Relaxed structures from a DFT study of these cases:
- an O vacancy with added NH near the interface of amorphous HfO2 on amorphous In2O3
- an O vacancy near the interface of amorphous HfO2 on amorphous In2O3

They can include metastable forms and reference structures, such as a clean host or a free molecule. Learned potentials proposed many of the starting structures, and made any amorphous part.

A periodic cell (HHf40In52NO157, charge +4), relaxed in r2SCAN:
251
Lattice="11 0 0 0 11 0 0 0 26.2338" pbc="T T T"
O 5.809 9.412 0.22
Hf 5.514 5.441 0.286
O 9.504 7.098 0.281
Hf 7.698 8.062 0.259
O 10.957 4.49 0.368
O 3.814 6.404 0.454
O 1.005 0.774 0.556
In 9.791 0.186 0.678
O 7.692 0.831 0.744
In 1.736 5.635 0.67
O 2.687 3.638 0.951
O 2.756 9.664 1.096
In 5.686 0.307 1.385
In 0.723 2.836 1.371
In 4.243 8.238 1.372
O 3.745 1.248 1.567
O 6.405 7.117 1.566
O 8.639 9.323 1.647
O 9.853 1.962 1.915
In 10.72 8.315 1.897
In 7.88 2.858 2.052
O 5.54 4.571 2.056
O 1.535 7.271 2.055
In 2.093 0.131 2.459
O 6.066 1.982 2.635
In 4.165 3.039 2.679
O 0.959 4.758 2.837
O 0.173 10.16 3.033
O 8.15 4.699 3.135
O 5.569 10.158 3.215
O 1.316 1.946 3.268
In 7.469 9.268 3.33
In 6.291 6.008 3.433
O 4.276 7.449 3.375
In 10.1 5.342 3.575
O 10.025 7.446 3.712
In 2.345 6.443 3.769
In 10.239 1.485 3.967
O 8.202 2.024 4.104
O 3.477 4.518 4.115
O 7.125 7.615 4.412
O 2.638 10.576 4.504
In 6.287 0.972 4.607
O 4.303 2.015 4.645
In 1.576 3.596 4.601
O 10.409 3.48 4.837
In 4.21 9.059 4.816
O 7.859 10.476 4.948
In 0.745 9.589 5.016
O 2.218 8.062 5.22
In 8.104 3.74 5.327
O 6.297 5.087 5.389
O 1.287 5.594 5.507
In 8.882 7.56 5.575
O 10.69 0.48 5.707
O 9.174 5.539 5.664
In 4.73 3.728 5.817
In 3.177 0.885 6.144
O 5.056 10.694 6.133
O 6.646 2.461 6.233
O 1.816 2.589 6.416
O 10.312 8.888 6.451
O 4.563 7.937 6.631
In 8.959 10.568 6.673
In 10.771 4.86 6.831
In 2.597 6.756 6.924
O 7.538 7.924 7.135
O 4.1 5.219 7.208
In 5.946 6.365 7.181
O 4.182 2.354 7.486
In 0.315 1.639 7.557
O 1.86 10.947 7.642
O 9.796 3.17 7.662
In 5.657 9.409 7.843
In 6.02 1.484 7.966
O 1.48 5.049 8.113
O 7.379 10.821 8.099
O 10.092 0.141 8.403
O 1.559 7.745 8.427
In 2.938 3.676 8.519
O 9.799 6.023 8.464
In 0.408 9.434 8.541
O 7.175 5.196 8.625
O 4.693 10.986 9.04
In 8.166 7.275 9.05
O 5.923 7.735 9.088
O 1.51 2.209 9.387
In 9.011 4.061 9.408
In 0.598 6.238 9.549
In 2.687 0.409 9.629
O 9.614 8.818 9.623
O 6.485 2.336 9.788
In 8.618 10.892 9.975
O 4.019 4.343 10.12
In 6.05 4.398 10.217
O 1.368 10.01 10.433
O 9.418 1.903 10.643
O 10.694 4.615 10.581
O 6.649 10.024 10.917
In 5.517 0.825 10.967
In 5.693 8.013 11.146
In 0.403 2.736 11.154
O 3.599 7.447 11.248
O 7.921 7.353 11.173
O 7.924 4.331 11.292
O 3.541 1.153 11.437
O 0.603 7.103 11.431
In 9.755 8.25 11.714
O 5.766 5.895 11.758
In 2.038 8.637 11.835
In 3.683 5.446 11.92
O 9.062 10.264 11.981
O 1.946 4.238 12.076
In 8.319 2.594 12.386
O 6.764 1.205 12.562
In 7.667 5.919 12.749
In 0.18 5.409 12.751
O 0.956 1.491 12.856
In 2.97 2.435 13.033
O 10.277 3.571 13.036
O 4.596 3.707 13.083
In 7.22 10.248 13.146
O 5.882 8.621 13.216
O 0.215 9.04 13.242
O 9.531 6.792 13.342
In 10.454 10.98 13.294
O 3.178 9.149 13.518
O 9.19 1.493 14.038
O 7.263 3.562 14.145
O 3.957 6.157 14.169
O 1.607 3.788 14.649
O 0.802 6.421 14.584
O 3.57 1.18 14.709
Hf 0.088 2.576 14.696
Hf 5.419 4.353 14.712
O 6.724 6.044 14.663
Hf 4.564 8.144 14.661
O 8.743 9.291 14.657
In 2.243 10.526 14.705
Hf 10.476 7.998 15.013
O 6.795 0.344 15.182
O 0.429 0.466 15.182
Hf 2.392 5.55 15.459
Hf 7.88 2.229 15.563
O 1.242 8.841 15.649
O 9.672 3.572 15.715
O 3.736 4.016 15.906
O 6.175 8.508 15.877
O 3.815 9.793 16.06
Hf 4.907 0.634 16.199
O 5.876 2.677 16.217
O 9.27 6.56 16.231
Hf 8.047 10.089 16.419
Hf 7.203 6.936 16.45
O 3.425 7.133 16.471
O 9.027 0.861 16.602
O 0.893 2.223 16.856
O 5.525 5.656 16.896
H 4.635 6.132 16.893
O 10.103 9.463 16.882
Hf 10.916 0.488 17.29
Hf 9.357 4.752 17.256
Hf 2.321 8.614 17.292
Hf 2.643 3.08 17.392
O 1.817 5.046 17.396
O 7.995 3.233 17.484
O 6.194 10.753 17.579
O 3.606 1.134 17.718
O 7.922 8.425 17.719
Hf 6.229 4.023 17.991
O 0.692 7.502 18.048
O 1.512 10.468 18.072
O 7.623 5.636 18.158
O 4.408 3.442 18.473
O 10.579 4.515 18.757
Hf 9.971 8.594 18.82
O 8.597 10.423 18.764
O 10.501 1.386 19.134
O 3.29 8.966 19.097
Hf 6.727 9.629 19.088
Hf 1.137 5.868 19.237
O 5.938 7.806 19.325
O 2.087 3.145 19.433
Hf 3.061 10.973 19.417
O 3.27 5.524 19.684
O 8.989 7.211 19.847
N 3.086 6.732 19.855
O 6.173 4.362 20.047
Hf 0.187 2.993 20.18
Hf 7.132 6.343 20.24
O 4.99 10.259 20.209
O 10.478 9.839 20.306
Hf 9.059 0.534 20.441
Hf 4.151 3.406 20.465
O 7.233 1.673 20.573
O 0.412 7.42 20.557
O 3.84 1.455 20.696
Hf 4.388 8.228 20.795
O 7.337 10.153 21.017
O 0.425 4.898 21.067
O 1.949 10.673 21.148
O 8.514 5.044 21.196
O 9.549 2.448 21.327
O 5.476 6.713 21.473
Hf 5.753 0.641 21.656
Hf 0.841 9.028 21.74
Hf 7.497 3.406 21.778
Hf 9.884 6.494 21.826
O 3.205 4.467 21.855
O 1.084 2.387 21.955
O 7.841 7.466 21.998
O 2.795 8.023 22.012
O 5.419 2.724 22.124
O 9.354 0.071 22.395
O 10.009 8.47 22.649
O 4.233 10.845 22.742
Hf 2.473 0.989 22.841
Hf 8.077 9.485 22.867
Hf 1.34 4.379 22.971
O 6.459 4.776 23.022
O 0.675 6.403 23.103
Hf 10.219 1.724 23.326
Hf 6.501 6.759 23.413
O 6.057 8.802 23.405
O 6.793 0.244 23.477
O 8.192 2.724 23.507
Hf 4.455 4.333 23.535
O 0.813 0.522 23.822
O 3.012 2.732 23.777
O 1.166 8.953 23.822
O 10.755 3.619 23.935
O 9.24 6.208 23.882
O 4.574 6.371 23.926
Hf 2.606 7.224 24.029
O 2.548 5.143 24.375
Hf 4.997 10.208 24.56
Hf 10.452 7.801 24.704
O 8.468 8.877 24.768
O 3.134 0.371 24.866
O 3.503 8.836 24.928
O 9.354 1.08 25.043
Hf 7.417 1.746 25.134
In 9.388 4.673 25.299
O 5.014 3.819 25.414
O 6.892 6.474 25.397
O 5.48 1.061 25.547
O 1.223 7.196 25.571
Hf 1.746 10.071 25.56
In 3.561 2.211 25.851
O 7.829 3.545 26.184
O 10.833 9.431 26.197

A periodic cell (HHf40In52NO157, charge +4), relaxed in r2SCAN:
251
Lattice="11 0 0 0 11 0 0 0 26.2338" pbc="T T T"
O 5.809 9.415 0.224
Hf 5.496 5.448 0.284
O 9.503 7.102 0.297
Hf 7.694 8.061 0.268
O 10.947 4.49 0.377
O 3.797 6.409 0.463
O 1.002 0.773 0.56
In 9.787 0.183 0.686
In 1.725 5.634 0.691
O 7.689 0.828 0.752
O 2.681 3.637 0.958
O 2.753 9.665 1.103
In 5.682 0.309 1.387
In 0.718 2.832 1.37
In 4.241 8.241 1.379
O 3.742 1.249 1.571
O 6.386 7.128 1.57
O 8.635 9.324 1.655
O 9.849 1.961 1.918
In 10.715 8.317 1.903
In 7.876 2.859 2.052
O 5.533 4.577 2.054
O 1.531 7.279 2.067
In 2.089 0.134 2.462
O 6.061 1.986 2.637
In 4.161 3.044 2.68
O 0.958 4.765 2.838
O 0.167 10.165 3.035
O 8.144 4.702 3.134
O 5.56 10.161 3.219
O 1.312 1.95 3.27
In 7.46 9.274 3.334
In 6.279 6.015 3.432
O 4.271 7.451 3.383
In 10.094 5.343 3.571
O 10.03 7.446 3.719
In 2.339 6.45 3.777
In 10.235 1.488 3.969
O 8.199 2.028 4.105
O 3.473 4.523 4.118
O 7.128 7.615 4.409
O 2.632 10.58 4.507
In 6.282 0.98 4.606
O 4.296 2.021 4.645
In 1.573 3.6 4.601
O 10.407 3.485 4.835
In 4.203 9.065 4.817
In 0.74 9.591 5.016
O 7.852 10.483 4.95
O 2.213 8.067 5.227
In 8.097 3.748 5.324
O 6.29 5.094 5.386
O 1.286 5.597 5.513
In 8.884 7.562 5.572
O 10.688 0.483 5.709
O 9.169 5.54 5.666
In 4.723 3.735 5.819
In 3.171 0.891 6.145
O 5.051 10.704 6.134
O 6.638 2.47 6.229
O 1.811 2.593 6.417
O 10.311 8.891 6.453
O 4.561 7.944 6.627
In 8.957 10.569 6.673
In 10.766 4.86 6.831
In 2.595 6.759 6.929
O 7.54 7.932 7.129
O 4.1 5.226 7.216
In 5.946 6.375 7.172
O 4.177 2.359 7.486
In 0.313 1.641 7.559
O 1.86 10.951 7.646
O 9.792 3.17 7.662
In 5.656 9.421 7.835
In 6.017 1.49 7.96
O 1.476 5.049 8.115
O 7.377 10.829 8.094
O 10.091 0.145 8.404
O 1.56 7.747 8.434
In 2.934 3.678 8.524
O 9.798 6.021 8.465
In 0.411 9.438 8.541
O 7.176 5.207 8.616
In 8.17 7.28 9.04
O 4.693 10.994 9.044
O 5.921 7.75 9.077
O 1.506 2.21 9.388
In 9.006 4.051 9.411
In 0.594 6.237 9.55
In 2.688 0.415 9.635
O 9.617 8.822 9.616
O 6.494 2.351 9.774
In 8.618 10.905 9.971
O 4.014 4.326 10.132
In 6.043 4.411 10.199
O 1.367 10.017 10.437
O 9.413 1.916 10.643
O 10.685 4.614 10.585
O 6.658 10.052 10.914
In 5.522 0.849 10.963
In 5.688 8.031 11.126
In 0.408 2.734 11.158
O 7.915 7.376 11.159
O 7.913 4.337 11.293
O 3.599 7.445 11.261
O 3.548 1.175 11.438
O 0.601 7.104 11.427
O 5.755 5.915 11.722
In 9.757 8.255 11.705
In 2.036 8.636 11.832
In 3.684 5.439 11.931
O 9.072 10.271 11.974
O 1.936 4.24 12.071
In 8.325 2.614 12.401
O 6.76 1.24 12.566
In 0.167 5.4 12.737
In 7.653 5.941 12.719
O 0.959 1.485 12.86
O 10.268 3.56 13.042
In 2.986 2.439 13.052
O 4.562 3.77 13.142
In 7.235 10.282 13.139
O 5.889 8.661 13.191
O 0.221 9.026 13.249
O 9.529 6.793 13.324
In 10.465 10.969 13.29
O 3.194 9.166 13.496
O 9.186 1.475 14.04
O 7.266 3.583 14.2
O 3.9 6.213 14.239
O 1.594 3.77 14.624
O 6.676 6.123 14.571
O 0.766 6.367 14.598
Hf 4.606 8.158 14.613
O 8.742 9.27 14.641
O 3.572 1.152 14.711
Hf 0.08 2.551 14.697
In 2.244 10.498 14.71
Hf 5.443 4.384 14.789
Hf 10.461 7.962 15.001
O 6.789 0.302 15.171
O 0.427 0.43 15.187
Hf 2.356 5.478 15.457
Hf 7.872 2.202 15.574
O 1.279 8.742 15.636
O 9.682 3.538 15.732
O 3.698 3.966 15.916
O 6.174 8.48 15.889
O 3.798 9.753 16.068
Hf 4.909 0.624 16.204
O 5.867 2.604 16.237
O 9.238 6.513 16.212
Hf 7.17 6.862 16.439
Hf 8.035 10.034 16.406
O 9.012 0.819 16.601
O 3.452 7.096 16.633
O 5.665 5.467 16.753
O 0.898 2.196 16.852
O 10.109 9.429 16.867
H 4.194 6.606 17.038
Hf 10.889 0.485 17.293
Hf 9.354 4.728 17.272
Hf 2.257 8.676 17.343
Hf 2.65 3.054 17.425
O 1.798 5.033 17.401
O 8.002 3.208 17.477
O 6.191 10.723 17.577
O 3.598 1.106 17.731
O 7.91 8.384 17.723
Hf 6.237 4.005 17.985
O 0.679 7.501 18.074
O 1.499 10.46 18.081
O 7.653 5.617 18.227
O 4.408 3.423 18.49
O 10.579 4.501 18.774
Hf 9.944 8.583 18.823
O 8.6 10.391 18.764
O 10.489 1.379 19.134
O 3.278 8.959 19.125
Hf 6.723 9.6 19.086
Hf 1.129 5.859 19.257
O 5.918 7.782 19.331
Hf 3.078 10.973 19.448
O 2.084 3.127 19.453
O 3.262 5.511 19.697
N 3.081 6.719 19.875
O 8.998 7.204 19.876
O 6.159 4.362 20.076
Hf 0.184 2.982 20.194
Hf 7.135 6.323 20.245
O 4.991 10.245 20.218
O 10.479 9.825 20.306
Hf 9.052 0.519 20.445
Hf 4.17 3.408 20.48
O 7.231 1.662 20.578
O 0.424 7.401 20.587
O 3.856 1.449 20.705
Hf 4.389 8.212 20.82
O 7.338 10.139 21.015
O 0.426 4.884 21.081
O 8.514 5.034 21.218
O 1.946 10.671 21.159
O 9.546 2.432 21.333
O 5.476 6.702 21.494
Hf 5.756 0.629 21.663
Hf 0.839 9.019 21.749
Hf 7.492 3.397 21.785
Hf 9.882 6.486 21.842
O 3.207 4.459 21.869
O 1.079 2.374 21.97
O 7.841 7.461 22.012
O 2.794 8.011 22.032
O 5.422 2.711 22.144
O 9.354 0.058 22.395
O 10.011 8.463 22.662
O 4.231 10.837 22.747
Hf 2.471 0.981 22.856
Hf 8.075 9.472 22.872
Hf 1.341 4.369 22.986
O 6.46 4.765 23.041
O 0.665 6.385 23.128
Hf 10.217 1.711 23.331
Hf 6.51 6.747 23.426
O 6.05 8.791 23.409
O 6.795 0.232 23.482
O 8.194 2.713 23.513
Hf 4.455 4.326 23.549
O 0.812 0.508 23.833
O 3.005 2.727 23.789
O 1.166 8.941 23.832
O 10.755 3.603 23.947
O 9.227 6.203 23.896
O 4.582 6.36 23.959
Hf 2.606 7.215 24.049
O 2.549 5.136 24.386
Hf 4.996 10.2 24.565
Hf 10.45 7.792 24.716
O 8.461 8.867 24.774
O 3.133 0.364 24.873
O 3.502 8.83 24.941
O 9.35 1.062 25.046
Hf 7.416 1.734 25.138
In 9.383 4.657 25.298
O 5.008 3.812 25.428
O 6.896 6.467 25.413
O 5.478 1.057 25.547
O 1.22 7.192 25.586
Hf 1.742 10.066 25.566
In 3.556 2.206 25.859
O 7.83 3.531 26.185
O 10.83 9.43 26.201

A periodic cell (HHf40In52NO157, charge +2), relaxed in r2SCAN:
251
Lattice="11 0 0 0 11 0 0 0 26.2338" pbc="T T T"
O 9.525 7.086 0.243
Hf 7.71 8.077 0.194
Hf 5.675 5.368 0.321
O 5.826 9.403 0.27
O -0.001 4.544 0.391
In 1.85 5.63 0.488
O 3.962 6.333 0.476
O 1.034 0.794 0.585
In 9.819 0.194 0.679
O 7.699 0.867 0.776
O 2.703 3.627 1.007
O 2.766 9.633 1.114
In 4.256 8.204 1.312
In 5.695 0.289 1.406
In 0.729 2.882 1.425
O 3.754 1.223 1.607
O 6.553 7.055 1.573
O 8.661 9.32 1.617
O 9.868 1.974 1.932
In 10.755 8.264 1.852
O 1.556 7.167 2
In 7.876 2.836 2.066
O 5.6 4.53 2.117
In 2.087 0.117 2.456
O 6.067 1.956 2.669
In 4.177 3.029 2.696
O 0.944 4.688 2.902
O 0.198 10.106 3.026
O 8.175 4.667 3.17
O 1.314 1.916 3.312
O 4.312 7.427 3.333
In 7.506 9.239 3.298
O 5.604 10.148 3.252
In 6.311 6.011 3.447
In 10.113 5.335 3.595
In 2.366 6.389 3.723
O 10.033 7.44 3.692
In 10.246 1.474 3.985
O 8.211 1.991 4.116
O 3.484 4.505 4.136
O 7.126 7.622 4.429
O 2.654 10.552 4.515
In 6.303 0.939 4.616
In 1.577 3.572 4.638
O 4.303 2.005 4.664
In 4.233 9.036 4.78
O 10.398 3.45 4.903
O 7.896 10.436 4.94
In 0.761 9.551 4.999
O 2.241 8.02 5.166
In 8.119 3.726 5.327
O 6.31 5.082 5.404
O 1.283 5.583 5.516
In 8.893 7.563 5.569
O 10.713 0.455 5.714
O 9.18 5.543 5.668
In 4.746 3.717 5.827
O 5.074 10.693 6.139
In 3.184 0.865 6.152
O 6.654 2.452 6.23
O 1.828 2.571 6.446
O 10.336 8.867 6.448
O 4.571 7.933 6.606
In 8.979 10.547 6.673
In 10.764 4.848 6.844
In 2.598 6.737 6.896
O 7.552 7.926 7.137
O 4.105 5.213 7.212
In 5.951 6.367 7.179
O 4.191 2.347 7.493
In 0.317 1.626 7.569
O 9.793 3.154 7.678
O 1.873 10.935 7.657
In 5.668 9.408 7.83
In 6.026 1.47 7.959
O 1.479 5.028 8.119
O 7.392 10.818 8.085
O 10.101 0.128 8.41
O 1.561 7.727 8.397
In 2.936 3.658 8.53
O 9.805 6.014 8.465
O 7.18 5.197 8.618
In 0.425 9.423 8.555
In 8.178 7.269 9.046
O 4.7 10.979 9.04
O 5.915 7.74 9.073
O 1.506 2.194 9.396
In 9 4.022 9.425
In 0.606 6.229 9.547
In 2.695 0.4 9.647
O 9.624 8.815 9.618
O 6.496 2.347 9.764
In 8.619 10.902 9.981
O 4.014 4.326 10.127
In 6.04 4.404 10.201
O 1.386 9.99 10.441
O 9.404 1.929 10.632
O 10.677 4.612 10.579
O 6.674 10.053 10.895
In 5.531 0.844 10.964
In 5.677 8.038 11.128
In 0.409 2.735 11.171
O 3.588 7.449 11.231
O 7.908 7.384 11.151
O 7.906 4.334 11.297
O 3.556 1.173 11.431
O 0.589 7.118 11.41
O 5.754 5.917 11.699
In 9.751 8.258 11.719
In 3.688 5.441 11.943
In 2.037 8.627 11.873
O 1.924 4.259 12.035
O 9.085 10.274 11.978
In 8.334 2.62 12.422
O 6.785 1.233 12.544
In 0.143 5.406 12.713
In 7.644 5.949 12.713
O 0.939 1.475 12.849
O 10.264 3.562 13.042
In 2.974 2.419 13.07
O 4.564 3.738 13.133
O 5.865 8.684 13.18
In 7.238 10.281 13.167
O 9.511 6.795 13.313
O 0.233 9.016 13.279
In 10.461 10.95 13.332
O 3.167 9.122 13.551
O 9.196 1.482 14.055
O 3.908 6.189 14.147
O 7.27 3.582 14.205
O 6.654 6.141 14.544
O 0.765 6.405 14.528
O 1.617 3.726 14.556
O 8.766 9.304 14.635
O 3.558 1.127 14.702
Hf 0.081 2.537 14.71
Hf 4.609 8.142 14.652
Hf 5.446 4.39 14.782
In 2.255 10.443 14.83
Hf 10.474 7.988 15.036
O 6.795 0.325 15.149
O 0.43 0.421 15.202
Hf 2.329 5.477 15.373
Hf 7.874 2.204 15.601
O 9.696 3.546 15.736
O 1.274 8.739 15.749
O 3.692 4.002 15.914
O 6.238 8.489 15.854
O 3.877 9.754 16.071
Hf 4.888 0.624 16.219
O 9.242 6.521 16.198
O 5.87 2.611 16.253
Hf 7.184 6.855 16.434
O 3.424 7.123 16.449
Hf 7.999 10.037 16.433
O 9.008 0.823 16.621
O 5.73 5.425 16.71
O 0.891 2.191 16.854
O 10.066 9.447 16.871
O 1.577 4.992 17.204
H 3.827 6.607 17.207
Hf 10.899 0.481 17.318
Hf 9.388 4.737 17.284
Hf 2.613 3.142 17.413
O 8.017 3.228 17.488
Hf 2.204 8.521 17.513
O 6.215 10.719 17.514
O 3.55 1.173 17.711
O 7.884 8.374 17.756
Hf 6.226 4.003 17.99
O 0.552 7.481 18.075
O 1.492 10.428 18.058
O 7.668 5.628 18.23
O 4.36 3.491 18.499
O 10.543 4.515 18.836
N 3.192 6.495 18.805
Hf 9.864 8.586 18.798
O 8.521 10.41 18.795
Hf 6.614 9.668 19.145
O 10.505 1.383 19.172
O 3.282 9.087 19.205
Hf 1.204 5.82 19.254
O 1.999 3.422 19.425
O 5.887 7.828 19.371
Hf 3.064 0.075 19.459
O 9.057 7.165 19.91
O 5.034 10.694 19.968
O 6.152 4.387 20.062
O 3.154 5.675 20.082
Hf 0.136 3.028 20.243
Hf 7.164 6.344 20.213
O 10.456 9.799 20.272
Hf 4.031 7.54 20.411
Hf 9.027 0.535 20.457
Hf 4.076 3.579 20.488
O 7.241 1.715 20.601
O 0.549 7.346 20.585
O 3.63 1.63 20.784
O 7.264 10.179 21.059
O 0.319 4.872 21.205
O 1.892 10.728 21.171
O 8.455 5.072 21.277
O 9.516 2.458 21.359
O 5.489 6.566 21.449
Hf 5.699 0.719 21.618
Hf 0.876 9.027 21.694
Hf 7.455 3.429 21.824
Hf 9.92 6.479 21.829
O 1.046 2.414 22.011
O 3.144 4.455 22.027
O 7.807 7.519 22.001
O 2.811 8.021 21.961
O 5.38 2.774 22.125
O 9.352 0.068 22.394
O 10.038 8.458 22.613
O 4.242 10.879 22.734
Hf 2.453 1.009 22.846
Hf 8.069 9.476 22.881
Hf 1.309 4.383 23.069
O 6.45 4.721 23.179
O 0.702 6.427 23.174
Hf 10.208 1.729 23.345
Hf 6.441 6.75 23.341
O 6.778 0.272 23.504
O 8.18 2.714 23.532
Hf 4.441 4.307 23.617
O 6.166 8.784 23.621
O 1.191 9.007 23.771
O 0.8 0.559 23.864
O 2.969 2.732 23.876
O 9.281 6.223 23.878
O 4.521 6.364 23.863
Hf 2.631 7.27 23.95
O 10.722 3.607 24.022
O 2.5 5.177 24.523
Hf 5.019 10.24 24.537
Hf 10.489 7.826 24.664
O 8.602 8.952 24.782
O 3.135 0.347 24.876
O 3.541 8.829 24.925
O 9.333 1.085 25.068
Hf 7.405 1.747 25.138
In 9.389 4.74 25.356
O 6.903 6.5 25.352
O 4.995 3.785 25.496
O 5.477 1.05 25.588
O 1.302 7.352 25.576
Hf 1.771 10.021 25.558
In 3.518 2.168 25.899
O 7.783 3.619 26.217
O 10.865 9.449 26.222

A periodic cell (HHf40In52NO157, charge +3, net moment 1 μB), relaxed in r2SCAN:
251
Lattice="11 0 0 0 11 0 0 0 26.2338" pbc="T T T"
O 9.526 7.078 0.249
Hf 7.715 8.078 0.213
Hf 5.614 5.397 0.316
O 5.839 9.415 0.252
O 0.007 4.525 0.371
In 1.826 5.633 0.54
O 3.916 6.369 0.475
O 1.036 0.78 0.586
In 9.824 0.192 0.685
O 7.707 0.853 0.779
O 2.706 3.631 0.998
O 2.779 9.63 1.125
In 5.699 0.298 1.401
In 0.735 2.872 1.422
In 4.291 8.221 1.353
O 3.757 1.228 1.599
O 6.49 7.098 1.576
O 8.663 9.308 1.63
O 9.873 1.972 1.93
In 10.747 8.276 1.875
O 1.538 7.182 2.026
In 7.885 2.841 2.068
O 5.584 4.549 2.101
In 2.096 0.118 2.465
O 6.07 1.968 2.662
In 4.176 3.032 2.695
O 0.943 4.692 2.885
O 0.192 10.121 3.03
O 8.171 4.679 3.159
O 5.591 10.141 3.233
O 1.32 1.919 3.309
In 7.496 9.245 3.308
In 6.308 6.011 3.447
O 4.303 7.426 3.36
In 10.113 5.336 3.598
In 2.362 6.402 3.742
O 10.032 7.441 3.707
In 10.247 1.476 3.983
O 8.212 2 4.114
O 3.482 4.506 4.133
O 7.129 7.619 4.427
O 2.65 10.557 4.518
In 6.299 0.949 4.614
In 1.578 3.576 4.632
O 4.304 2.006 4.66
In 4.223 9.041 4.797
O 10.402 3.455 4.895
O 7.882 10.45 4.94
In 0.754 9.559 5.007
O 2.231 8.031 5.186
In 8.116 3.728 5.33
O 6.307 5.082 5.401
O 1.283 5.584 5.514
In 8.892 7.561 5.575
O 10.707 0.46 5.715
O 9.177 5.54 5.671
In 4.742 3.719 5.826
O 5.069 10.692 6.136
In 3.183 0.871 6.152
O 6.653 2.453 6.231
O 1.826 2.579 6.445
O 10.328 8.873 6.455
O 4.566 7.934 6.616
In 8.971 10.553 6.672
In 10.765 4.847 6.841
In 2.595 6.743 6.907
O 7.545 7.928 7.135
O 4.102 5.214 7.212
In 5.948 6.367 7.176
O 4.19 2.348 7.492
In 0.315 1.629 7.566
O 9.793 3.158 7.68
O 1.869 10.939 7.656
In 5.664 9.41 7.83
In 6.026 1.475 7.961
O 1.477 5.037 8.12
O 7.386 10.819 8.088
O 10.095 0.134 8.408
O 1.563 7.737 8.412
In 2.933 3.663 8.521
O 9.8 6.016 8.466
In 0.418 9.429 8.548
O 7.177 5.198 8.618
In 8.173 7.273 9.042
O 4.697 10.982 9.042
O 5.915 7.741 9.072
O 1.505 2.199 9.394
In 8.998 4.036 9.42
In 0.599 6.237 9.546
In 2.691 0.404 9.643
O 9.619 8.817 9.617
O 6.495 2.345 9.771
In 8.617 10.902 9.976
O 4.009 4.324 10.127
In 6.036 4.403 10.198
O 1.37 10.006 10.443
O 9.408 1.921 10.641
O 10.677 4.617 10.584
O 6.67 10.051 10.9
In 5.526 0.841 10.963
In 5.679 8.037 11.122
In 0.408 2.737 11.162
O 7.907 7.38 11.151
O 7.904 4.332 11.297
O 3.589 7.457 11.251
O 3.551 1.167 11.436
O 0.589 7.118 11.416
O 5.75 5.916 11.703
In 9.748 8.259 11.71
In 3.681 5.442 11.931
In 2.03 8.637 11.859
O 9.077 10.272 11.979
O 1.926 4.25 12.054
In 8.325 2.613 12.413
O 6.77 1.231 12.555
In 0.139 5.404 12.711
In 7.641 5.946 12.709
O 0.943 1.484 12.854
O 10.258 3.562 13.043
In 2.976 2.421 13.061
O 4.562 3.743 13.135
O 5.87 8.676 13.178
In 7.235 10.28 13.16
O 9.507 6.798 13.316
O 0.218 9.024 13.275
In 10.467 10.966 13.303
O 3.161 9.156 13.537
O 9.187 1.477 14.052
O 3.9 6.192 14.149
O 7.257 3.575 14.204
O 0.753 6.393 14.541
O 1.601 3.739 14.582
O 6.665 6.124 14.554
Hf 4.588 8.156 14.618
O 8.729 9.283 14.648
O 3.553 1.144 14.718
Hf 0.068 2.543 14.703
Hf 5.436 4.386 14.778
In 2.241 10.468 14.812
Hf 10.451 7.98 15.015
O 6.782 0.332 15.165
O 0.42 0.428 15.199
Hf 2.328 5.477 15.373
Hf 7.859 2.206 15.593
O 9.682 3.549 15.73
O 1.27 8.723 15.717
O 3.687 3.996 15.91
O 6.184 8.486 15.867
O 3.827 9.77 16.099
Hf 4.879 0.631 16.231
O 9.234 6.525 16.2
O 5.854 2.628 16.261
Hf 7.168 6.873 16.422
O 3.458 7.142 16.438
Hf 8.001 10.053 16.431
O 9.007 0.835 16.622
O 5.668 5.483 16.736
O 0.886 2.202 16.862
H 4.122 6.633 16.945
O 10.073 9.454 16.863
Hf 10.896 0.487 17.311
Hf 9.361 4.738 17.267
O 1.656 5.032 17.259
Hf 2.615 3.137 17.417
O 7.993 3.237 17.477
Hf 2.207 8.552 17.456
O 6.203 10.725 17.534
O 3.569 1.186 17.749
O 7.881 8.384 17.746
Hf 6.21 4.027 17.984
O 1.51 10.433 18.039
O 0.561 7.493 18.08
O 7.65 5.633 18.216
O 4.338 3.561 18.509
O 10.536 4.498 18.808
Hf 9.863 8.593 18.786
O 8.535 10.411 18.785
N 3.163 6.555 18.896
Hf 6.633 9.654 19.136
O 10.519 1.368 19.174
O 3.219 9.017 19.23
Hf 1.103 5.818 19.258
O 2.011 3.424 19.444
O 5.91 7.81 19.373
Hf 3.061 0.03 19.467
O 9.086 7.136 19.887
O 5.004 10.559 20.025
O 6.158 4.378 20.063
O 3.075 5.801 20.064
Hf 0.147 3.005 20.245
Hf 7.193 6.325 20.215
O 10.46 9.785 20.274
Hf 9.033 0.526 20.457
Hf 4.086 3.511 20.502
Hf 4.121 7.614 20.514
O 7.234 1.687 20.588
O 0.565 7.344 20.606
O 3.664 1.583 20.758
O 7.286 10.161 21.047
O 0.315 4.872 21.178
O 1.896 10.719 21.174
O 9.516 2.447 21.348
O 8.466 5.056 21.277
O 5.514 6.568 21.472
Hf 5.714 0.672 21.631
Hf 0.875 9.022 21.71
Hf 7.46 3.405 21.812
Hf 9.919 6.475 21.849
O 1.06 2.406 21.999
O 3.168 4.463 21.985
O 7.827 7.506 21.987
O 2.845 8.02 22.003
O 5.385 2.742 22.118
O 9.359 0.06 22.392
O 10.044 8.457 22.625
O 4.237 10.87 22.743
Hf 2.455 0.996 22.865
Hf 8.073 9.472 22.884
Hf 1.319 4.38 23.06
O 6.457 4.705 23.157
O 0.686 6.408 23.183
Hf 10.205 1.722 23.349
Hf 6.508 6.724 23.38
O 6.781 0.241 23.484
O 8.177 2.686 23.517
Hf 4.449 4.31 23.608
O 6.163 8.76 23.597
O 1.199 8.991 23.788
O 0.8 0.55 23.863
O 2.972 2.734 23.858
O 9.242 6.226 23.876
O 4.568 6.356 23.898
O 10.72 3.614 23.992
Hf 2.65 7.258 23.995
O 2.523 5.169 24.494
Hf 5.03 10.223 24.544
Hf 10.492 7.824 24.682
O 8.587 8.935 24.785
O 3.138 0.347 24.883
O 3.548 8.828 24.938
O 9.341 1.076 25.067
Hf 7.415 1.751 25.152
In 9.392 4.74 25.356
O 6.923 6.474 25.385
O 4.999 3.791 25.486
O 5.487 1.052 25.572
O 1.298 7.324 25.585
Hf 1.779 10.021 25.58
In 3.53 2.174 25.893
O 7.814 3.585 26.206
O 10.864 9.438 26.221
